Relaxed crystal structures

PbBiS2F (P4/nmm), relaxed in r2SCAN+rVV10:
{"group": "P4/nmm", "origin": 2, "cell": {"a": 4.025, "c": 13.87}, "sites": [["Pb", "2c", 0.25, 0.25, 0.1103], ["Bi", "2c", 0.25, 0.25, 0.6299], ["S", "2c", 0.25, 0.25, 0.3903], ["S", "2c", 0.25, 0.25, 0.8096], ["F", "2a", 0.75, 0.25, 0]]}
